Relaxed structures: P4/nmm TaMoN(001) on P4132 Mo3Al2C(100)

5 cells of TaMoN(001) on 1 of Mo3Al2C(100), with [2-10] along [010]; the film is strained by −0.3% and −0.3% in the plane and +0.4% along its normal. The learned potential PET-MAD placed the film on the substrate, for up to three pairs of terminations. DFT then relaxed up to 6 Å on each side of the interface, with the rest of the substrate held and the rest of the film rigid, and the same atoms of each slab alone.

The interface (14 Al, 7 C, 41 Mo, 20 N and 20 Ta atoms), relaxed in r2SCAN+rVV10:
102
Lattice="6.8465 0 0 0 6.8465 0 0 0 40.32" pbc="T T F"
Al 5.692 1.255 6.977
Mo 3.247 2.55 7.013
C 4.316 4.152 7.313
Al 0.597 3.223 7.571
Mo 1.369 0.498 7.699
Mo 5.711 5.453 7.928
Mo 2.709 4.857 8.518
Al 3.886 0.49 8.627
C 0.84 5.828 8.857
Mo 4.859 3.079 9.163
Al 2.159 2.248 9.479
Mo 6.521 0.754 9.64
Mo 0.316 4.384 10.225
Al 4.653 5.634 10.365
C 6.094 2.552 10.735
Mo 2.025 6.55 10.754
Al 2.97 3.92 11.16
Mo 4.305 1.396 11.328
Mo 0.875 2.063 11.941
Al 6.389 6.389 12.059
C 2.567 0.856 12.458
Mo 5.467 3.755 12.458
Al 1.253 4.684 12.866
Mo 3.808 6.045 12.991
Mo 3.082 2.577 13.637
Al 5.657 1.264 13.791
C 4.248 4.365 14.142
Mo 1.425 0.303 14.225
Al 0.52 2.953 14.596
Mo 6.108 5.473 14.711
Mo 2.487 4.797 15.347
Al 3.913 0.454 15.414
Mo 4.859 3.159 15.713
C 0.783 5.984 16.084
Al 2.233 2.142 16.338
Mo 6.612 0.992 16.496
Mo 0.445 4.014 17.068
Al 4.891 5.648 17.157
Mo 2.101 6.58 17.568
C 5.708 2.881 17.651
Mo 4.407 1.328 17.88
Al 3.106 3.928 17.867
N 1.966 6.645 19.697
N 0.608 2.519 19.801
N 3.328 3.897 19.791
N 6.064 5.293 19.783
Ta 6.755 0.47 19.904
N 4.69 1.154 19.874
Ta 5.498 3.234 19.905
Ta 2.566 1.866 20.008
Ta 1.23 4.617 19.969
Ta 4.031 5.921 19.974
Mo 4.703 1.178 21.918
Mo 0.579 2.53 21.941
Mo 3.333 3.908 21.911
Mo 6.065 5.291 21.936
Mo 1.969 6.645 21.882
Mo 6.757 0.484 23.439
Mo 2.646 1.853 23.429
Mo 5.379 3.231 23.441
Mo 1.281 4.593 23.431
Mo 4.011 5.963 23.434
Ta 4.698 1.171 25.284
Ta 0.59 2.54 25.284
Ta 3.328 3.909 25.284
Ta 6.067 5.278 25.284
Ta 1.959 6.648 25.284
N 6.751 0.486 25.621
N 2.643 1.855 25.621
N 5.382 3.224 25.621
N 1.274 4.594 25.621
N 4.013 5.963 25.621
N 4.697 1.17 27.548
N 0.589 2.539 27.548
N 3.327 3.909 27.548
N 6.066 5.278 27.548
N 1.958 6.647 27.548
Ta 6.751 0.485 27.886
Ta 2.643 1.855 27.886
Ta 5.381 3.224 27.886
Ta 1.274 4.593 27.886
Ta 4.012 5.962 27.886
Mo 4.691 1.165 29.724
Mo 0.583 2.534 29.724
Mo 3.321 3.903 29.724
Mo 6.06 5.273 29.724
Mo 1.952 6.642 29.724
Mo 6.746 0.481 31.214
Mo 2.638 1.85 31.214
Mo 5.377 3.219 31.214
Mo 1.269 4.589 31.214
Mo 4.007 5.958 31.214
Ta 4.696 1.166 33.05
Ta 0.588 2.536 33.05
Ta 3.326 3.905 33.05
Ta 6.065 5.274 33.05
Ta 1.957 6.644 33.05
N 6.749 0.48 33.413
N 2.641 1.849 33.413
N 5.38 3.219 33.413
N 1.272 4.588 33.413
N 4.01 5.957 33.413

The strained slab of P4/nmm TaMoN(001) alone (20 Mo, 20 N and 20 Ta atoms), relaxed in r2SCAN+rVV10:
60
Lattice="6.8465 0 0 0 6.8465 0 0 0 26.88" pbc="T T F"
N 4.668 1.18 6.568
N 0.561 2.549 6.568
N 3.299 3.919 6.568
N 6.038 5.288 6.568
N 1.93 6.657 6.568
Ta 6.722 0.495 6.956
Ta 2.615 1.865 6.956
Ta 5.353 3.234 6.956
Ta 1.245 4.603 6.956
Ta 3.984 5.973 6.956
Mo 4.668 1.18 8.771
Mo 0.56 2.549 8.771
Mo 3.299 3.919 8.771
Mo 6.038 5.288 8.771
Mo 1.93 6.657 8.771
Mo 6.722 0.495 10.292
Mo 2.614 1.865 10.292
Mo 5.353 3.234 10.292
Mo 1.245 4.603 10.292
Mo 3.984 5.973 10.292
Ta 4.668 1.18 12.14
Ta 0.56 2.549 12.14
Ta 3.299 3.918 12.14
Ta 6.038 5.288 12.14
Ta 1.93 6.657 12.14
N 6.722 0.495 12.477
N 2.614 1.864 12.477
N 5.352 3.234 12.477
N 1.244 4.603 12.477
N 3.983 5.972 12.477
N 4.667 1.179 14.404
N 0.559 2.549 14.404
N 3.298 3.918 14.404
N 6.037 5.287 14.404
N 1.929 6.657 14.404
Ta 6.721 0.495 14.741
Ta 2.614 1.864 14.741
Ta 5.352 3.233 14.741
Ta 1.244 4.602 14.741
Ta 3.983 5.972 14.741
Mo 4.661 1.174 16.58
Mo 0.553 2.543 16.58
Mo 3.292 3.913 16.58
Mo 6.031 5.282 16.58
Mo 1.923 6.651 16.58
Mo 6.716 0.49 18.07
Mo 2.609 1.859 18.07
Mo 5.347 3.229 18.07
Mo 1.239 4.598 18.07
Mo 3.978 5.967 18.07
Ta 4.666 1.176 19.905
Ta 0.558 2.545 19.905
Ta 3.297 3.914 19.905
Ta 6.035 5.284 19.905
Ta 1.928 6.653 19.905
N 6.72 0.489 20.269
N 2.612 1.859 20.269
N 5.35 3.228 20.269
N 1.242 4.597 20.269
N 3.981 5.966 20.269

The interface (14 Al, 7 C, 41 Mo, 20 N and 20 Ta atoms), relaxed in r2SCAN+rVV10:
102
Lattice="6.8465 0 0 0 6.8465 0 0 0 40.32" pbc="T T F"
Al 2.289 1.862 6.819
Mo 6.739 0.859 7.161
Al 4.651 5.839 7.509
Mo 0.247 4.286 7.655
C 5.948 2.663 7.921
Al 2.976 3.885 8.309
Mo 1.985 6.47 8.302
Mo 4.394 1.456 8.63
Mo 0.742 2.014 9.3
Al 6.348 6.327 9.399
C 2.567 0.933 9.743
Mo 5.465 3.733 9.779
Al 1.282 4.637 10.171
Mo 3.78 6.05 10.336
Mo 3.1 2.554 10.951
Al 5.604 1.244 11.103
Mo 1.384 0.321 11.483
C 4.258 4.28 11.46
Al 0.454 2.965 11.896
Mo 5.954 5.47 12.041
Mo 2.567 4.803 12.66
Al 3.881 0.457 12.785
Mo 4.795 3.109 13.202
C 0.943 6.029 13.19
Al 2.18 2.186 13.621
Mo 6.519 0.761 13.772
Mo 0.333 4.387 14.37
Al 4.627 5.648 14.556
C 6.1 2.54 14.74
Mo 1.985 6.61 15.031
Al 2.856 3.98 15.326
Mo 4.295 1.398 15.494
Mo 0.774 2.126 16.14
Mo 5.31 3.725 16.279
Al 6.285 6.397 16.367
C 2.655 0.979 16.663
Al 1.208 4.649 17.174
Mo 3.84 5.8 17.648
Mo 3.009 2.74 17.779
Mo 1.409 0.275 18.05
Al 5.617 1.569 17.99
C 4.72 3.94 18.125
N 5.493 1.699 19.942
N 2.725 3.055 19.943
N 4.081 5.854 19.901
N 6.838 4.441 20.01
N 1.347 0.335 20.07
Ta 2.033 5.089 20.124
Ta 3.437 1.015 20.199
Ta 0.685 2.441 20.213
Ta 4.792 3.805 20.203
Ta 6.133 6.437 20.226
Mo 1.372 0.344 22.137
Mo 5.476 1.703 22.117
Mo 2.736 3.081 22.128
Mo 4.083 5.82 22.118
Mo 0.003 4.446 22.162
Mo 3.422 1.023 23.648
Mo 0.682 2.389 23.647
Mo 4.787 3.758 23.649
Mo 6.152 6.502 23.644
Mo 2.052 5.13 23.656
Ta 1.366 0.336 25.497
Ta 5.473 1.705 25.497
Ta 2.735 3.074 25.497
Ta 6.843 4.444 25.497
Ta 4.104 5.813 25.497
N 3.419 1.021 25.834
N 0.681 2.39 25.834
N 4.788 3.759 25.834
N 2.05 5.129 25.834
N 6.158 6.498 25.834
N 1.365 0.336 27.761
N 5.473 1.706 27.761
N 2.734 3.075 27.761
N 6.842 4.444 27.761
N 4.103 5.814 27.761
Ta 3.419 1.021 28.098
Ta 0.68 2.39 28.098
Ta 4.788 3.76 28.098
Ta 2.05 5.129 28.098
Ta 6.157 6.498 28.098
Mo 1.359 0.342 29.937
Mo 5.466 1.711 29.937
Mo 2.728 3.08 29.937
Mo 6.836 4.449 29.937
Mo 4.097 5.819 29.937
Mo 3.414 1.026 31.427
Mo 0.675 2.395 31.427
Mo 4.783 3.764 31.427
Mo 2.045 5.134 31.427
Mo 6.152 6.503 31.427
Ta 1.364 0.34 33.262
Ta 5.472 1.709 33.262
Ta 2.733 3.079 33.262
Ta 6.841 4.448 33.262
Ta 4.102 5.817 33.262
N 3.417 1.026 33.626
N 0.678 2.396 33.626
N 4.786 3.765 33.626
N 2.048 5.134 33.626
N 6.155 6.504 33.626

The interface (14 Al, 7 C, 41 Mo, 20 N and 20 Ta atoms), relaxed in r2SCAN+rVV10:
102
Lattice="6.8465 0 0 0 6.8465 0 0 0 40.32" pbc="T T F"
C 4.33 4.23 6.867
Mo 1.5 0.388 7.077
Al 0.253 2.833 7.055
Mo 5.888 5.295 7.328
Mo 2.732 4.867 7.828
Al 4.029 0.559 7.891
C 0.856 5.922 8.358
Mo 4.791 3.133 8.627
Al 2.182 2.234 8.768
Mo 6.521 0.841 8.935
Mo 0.34 4.337 9.579
Al 4.65 5.667 9.721
Mo 2.036 6.544 10.108
C 6.063 2.545 10.157
Al 2.956 3.916 10.51
Mo 4.283 1.361 10.698
Mo 0.88 2.046 11.303
Al 6.393 6.389 11.43
C 2.566 0.843 11.831
Mo 5.467 3.761 11.811
Al 1.254 4.678 12.216
Mo 3.755 5.991 12.342
Mo 3.084 2.599 13.001
Al 5.61 1.273 13.116
C 4.295 4.302 13.549
Mo 1.421 0.309 13.555
Al 0.519 2.95 13.941
Mo 6.019 5.494 14.05
Mo 2.566 4.818 14.755
Al 3.925 0.476 14.883
Mo 4.88 3.074 15.175
C 0.815 5.993 15.3
Mo 6.49 0.935 15.677
Al 2.341 2.342 15.763
Mo 0.275 4.164 16.437
Al 4.612 5.505 16.63
Mo 2.074 6.705 16.767
C 5.856 2.531 17.002
Mo 4.389 1.262 17.613
Mo 0.857 1.968 17.925
Al 2.482 4.278 17.862
Al 6.64 6.293 18.033
N 3.941 0.692 19.797
N 2.537 4.753 19.852
N 6.655 6.132 19.935
N 1.182 2.028 19.959
N 5.285 3.424 19.957
Ta 3.26 2.715 20.147
Ta 4.58 5.458 20.133
Ta 1.921 6.825 20.069
Ta 5.955 1.374 20.213
Ta 0.452 4.081 20.157
Mo 3.913 0.653 22.031
Mo 2.546 4.77 22.035
Mo 1.187 2.022 22.064
Mo 5.283 3.414 22.096
Mo 6.664 6.134 22.061
Mo 5.973 1.342 23.578
Mo 3.234 2.712 23.577
Mo 0.501 4.086 23.579
Mo 4.6 5.457 23.577
Mo 1.868 6.814 23.575
Ta 3.92 0.659 25.426
Ta 1.182 2.028 25.426
Ta 5.289 3.398 25.426
Ta 2.551 4.767 25.426
Ta 6.659 6.136 25.426
N 5.974 1.344 25.764
N 3.235 2.713 25.764
N 0.496 4.082 25.764
N 4.604 5.452 25.764
N 1.866 6.821 25.764
N 3.919 0.659 27.691
N 1.181 2.029 27.691
N 5.288 3.398 27.691
N 2.55 4.767 27.691
N 6.658 6.137 27.691
Ta 5.973 1.344 28.028
Ta 3.235 2.714 28.028
Ta 0.496 4.083 28.028
Ta 4.604 5.452 28.028
Ta 1.865 6.822 28.028
Mo 3.913 0.665 29.866
Mo 1.175 2.034 29.866
Mo 5.282 3.403 29.866
Mo 2.544 4.772 29.866
Mo 6.652 6.142 29.866
Mo 5.968 1.349 31.356
Mo 3.23 2.718 31.356
Mo 0.491 4.087 31.356
Mo 4.599 5.457 31.356
Mo 1.861 6.826 31.356
Ta 3.918 0.663 33.192
Ta 1.18 2.033 33.192
Ta 5.287 3.402 33.192
Ta 2.549 4.771 33.192
Ta 6.657 6.14 33.192
N 5.972 1.349 33.556
N 3.233 2.719 33.556
N 0.494 4.088 33.556
N 4.602 5.457 33.556
N 1.864 6.827 33.556

The slab of P4132 Mo3Al2C(100) alone (14 Al, 7 C and 21 Mo atoms), relaxed in r2SCAN+rVV10:
42
Lattice="6.8465 0 0 0 6.8465 0 0 0 25.6" pbc="T T F"
C 4.33 4.23 7.137
Mo 1.5 0.388 7.347
Al 0.253 2.833 7.325
Mo 5.888 5.295 7.598
Mo 2.732 4.867 8.098
Al 4.029 0.559 8.161
C 0.856 5.922 8.628
Mo 4.791 3.133 8.897
Al 2.182 2.234 9.037
Mo 6.521 0.841 9.205
Mo 0.34 4.337 9.849
Al 4.65 5.667 9.991
C 6.063 2.545 10.427
Mo 2.036 6.544 10.378
Al 2.956 3.916 10.78
Mo 4.283 1.361 10.969
Mo 0.88 2.046 11.573
Al 6.393 6.389 11.7
C 2.566 0.843 12.101
Mo 5.467 3.761 12.081
Al 1.254 4.678 12.486
Mo 3.755 5.991 12.612
Mo 3.089 2.615 13.27
Al 5.611 1.271 13.402
Mo 1.44 0.331 13.862
C 4.306 4.296 13.858
Al 0.475 2.97 14.178
Mo 6.038 5.498 14.353
Mo 2.509 4.766 14.971
Al 3.945 0.439 15.129
Mo 4.783 3.132 15.624
C 0.766 6.018 15.627
Al 2.226 2.231 15.874
Mo 6.561 1.056 16.044
Mo 0.25 4.147 16.642
Al 4.689 5.604 17.01
Mo 2.124 6.651 17.004
C 5.909 2.613 17.455
Mo 4.241 1.467 17.641
Al 2.687 3.939 17.786
Mo 0.877 1.764 18.138
Al 6.785 6.19 18.509
